Relaxed crystal structures

Cs2CoO3 (C2/m), relaxed in r2SCAN+U:
{"group": "C2/m", "cell": {"a": 13.92, "b": 6.298, "c": 9.813, "beta": 142.18}, "sites": [["Cs", "4i", 0.2746, 0.5, 0.2074], ["Cs", "4i", 0.8887, 0.5, 0.5823], ["Co", "4i", 0.0591, 0, 0.9459], ["O", "4i", 0.261, 0, 0.1446], ["O", "4i", -0.0546, 0, 0.6705], ["O", "4g", 0, 0.2166, 0]]}

CsCoO(BO3) (P1), relaxed in r2SCAN+U:
{"group": "P1", "cell": {"a": 5.073, "b": 5.099, "c": 5.481, "alpha": 89.1, "beta": 88.33, "gamma": 60.42}, "sites": [["Cs", "1a", 0, 0, 0], ["Co", "1a", 0.327, 0.3469, 0.468], ["B", "1a", 0.6594, 0.6872, 0.5674], ["O", "1a", 0.3255, 0.336, 0.1579], ["O", "1a", 0.4177, 0.6404, 0.5518], ["O", "1a", 0.6098, 0.9767, 0.5802], ["O", "1a", 0.9481, 0.4508, 0.5898]]}

Cs2CoO3 (C2/m), relaxed in r2SCAN:
{"group": "C2/m", "cell": {"a": 13.869, "b": 6.277, "c": 9.763, "beta": 141.87}, "sites": [["Cs", "4i", 0.2754, 0.5, 0.2077], ["Cs", "4i", 0.8896, 0.5, 0.5848], ["Co", "4i", 0.0587, 0, 0.9464], ["O", "4i", 0.2598, 0, 0.1458], ["O", "4i", -0.056, 0, 0.6708], ["O", "4g", 0, 0.2182, 0]]}
